Relaxed crystal structures

CsCoFeO4 (I-4), relaxed in r2SCAN+U:
{"group": "I-4", "cell": {"a": 5.816, "c": 8.214}, "sites": [["Cs", "2d", 0, 0.5, 0.75], ["Fe", "2a", 0, 0, 0], ["Co", "2c", 0, 0.5, 0.25], ["O", "8g", 0.0452, 0.2543, 0.1259]]}

Ni3FeO4 (Cmmm), relaxed in r2SCAN+U:
{"group": "Cmmm", "cell": {"a": 5.917, "b": 5.997, "c": 4.25}, "sites": [["Ni", "2a", 0, 0, 0], ["Ni", "4f", 0.25, 0.25, 0.5], ["Fe", "2b", 0.5, 0, 0], ["O", "2c", 0.5, 0, 0.5], ["O", "2d", 0, 0, 0.5], ["O", "4e", 0.25, 0.25, 0]]}
